Relaxed crystal structures

TiZn3 (Pm-3m), relaxed in PBE:
{"group": "Pm-3m", "cell": {"a": 3.921}, "sites": [["Ti", "1a", 0, 0, 0], ["Zn", "3c", 0, 0.5, 0.5]]}

VAu3 (Pm-3m), relaxed in PBE:
{"group": "Pm-3m", "cell": {"a": 4.12}, "sites": [["V", "1a", 0, 0, 0], ["Au", "3c", 0, 0.5, 0.5]]}

RhPd3 (Pm-3m), relaxed in PBE:
{"group": "Pm-3m", "cell": {"a": 3.913}, "sites": [["Rh", "1a", 0, 0, 0], ["Pd", "3c", 0, 0.5, 0.5]]}

MoPt3 (Pm-3m), relaxed in PBE:
{"group": "Pm-3m", "cell": {"a": 3.972}, "sites": [["Mo", "1a", 0, 0, 0], ["Pt", "3c", 0, 0.5, 0.5]]}

RuPt3 (Pm-3m), relaxed in PBE:
{"group": "Pm-3m", "cell": {"a": 3.929}, "sites": [["Ru", "1a", 0, 0, 0], ["Pt", "3c", 0, 0.5, 0.5]]}
